Relaxed structures: In0.5625Ga0.4375As/Al0.8125Ga0.1875As0.375Sb0.625 on InP(001)

Each layer is strained to the substrate's lattice, and an alloy is one quasirandom cell.

A superlattice of the two layers (Al20As35Ga15In13Sb13), relaxed in r2SCAN:
96
Lattice="8.3226 0 0 0 8.3226 0 0 0 35.8505" pbc="T T T"
In 0.008 4.186 0.642
Ga 4.156 4.255 0.716
In 0.007 8.29 0.705
In 4.157 8.231 0.77
As 2.158 4.265 2.148
As 6.17 4.18 2.171
As 2.064 8.22 2.323
As 6.259 8.32 2.342
Ga 6.228 2.145 3.642
Ga 6.246 6.192 3.645
In 2.097 2.138 3.693
Ga 2.08 6.182 3.676
As 8.314 6.138 5.039
As 4.173 6.151 5.03
As 4.284 2.179 5.146
As 8.204 2.188 5.125
Ga 4.203 4.204 6.546
Ga 8.283 4.195 6.553
In 4.203 8.289 6.565
In 8.279 8.295 6.576
As 2.086 4.167 7.873
As 6.24 4.266 7.992
As 2.093 0.013 8.088
As 6.225 8.223 8.205
In 6.225 2.146 9.576
In 2.108 2.158 9.58
In 2.105 6.184 9.568
Ga 6.23 6.181 9.561
As 8.212 6.21 10.995
As 8.322 2.099 11.123
As 4.283 6.126 11.083
As 4.174 2.207 11.208
Ga 4.218 4.206 12.649
In 4.217 8.291 12.6
In 8.262 8.274 12.613
In 8.272 4.199 12.659
As 2.183 4.28 14.04
As 2.085 8.207 14.098
As 6.145 4.165 14.228
As 6.231 0.004 14.289
In 2.096 2.097 15.505
Ga 2.117 6.228 15.532
Ga 6.207 6.233 15.635
Ga 6.216 2.097 15.654
As 0.048 6.222 16.93
As 8.277 2.094 17.044
As 4.111 6.242 17.02
As 4.193 2.081 17.092
Al 0.088 8.28 18.337
Al 0.088 4.197 18.367
Al 4.057 4.175 18.42
Al 4.056 8.308 18.414
As 2.051 4.176 19.873
Sb 6.256 4.191 19.887
As 2.046 8.306 19.858
Sb 6.26 8.288 19.872
Al 1.994 2.076 21.241
Al 2.058 6.245 21.306
Al 6.351 2.073 21.42
Ga 6.247 6.245 21.484
As 0.052 2.074 22.796
Sb 4.129 2.078 22.836
As 0.033 6.246 22.791
As 4.113 6.238 22.774
Al 0.016 4.167 24.169
Ga 0.019 8.312 24.199
Al 4.145 4.297 24.293
Al 4.147 8.181 24.282
Sb 2.036 4.206 25.844
Sb 6.283 4.201 25.848
Sb 2.048 8.275 25.843
Sb 6.277 8.28 25.846
Al 2.072 2.079 27.367
Al 6.247 2.079 27.42
Al 1.955 6.241 27.497
Ga 6.364 6.242 27.523
Sb 0.03 2.071 29.015
Sb 4.127 2.077 28.997
As 0.034 6.247 29.02
Sb 4.141 6.24 28.988
Al 0.102 4.274 30.498
Al 0.098 8.205 30.529
Al 4.045 4.164 30.605
Al 4.043 8.314 30.605
As 2.038 4.195 32.046
Sb 6.271 4.181 32.03
As 2.054 8.28 32.067
Sb 6.248 8.293 32.055
Al 1.987 2.085 33.405
Al 2.089 6.227 33.521
Al 6.368 2.085 33.6
Ga 6.212 6.225 33.648
As 0.016 6.255 34.902
As 0.069 2.061 34.95
Sb 4.128 2.155 34.994
As 4.131 6.163 35.002
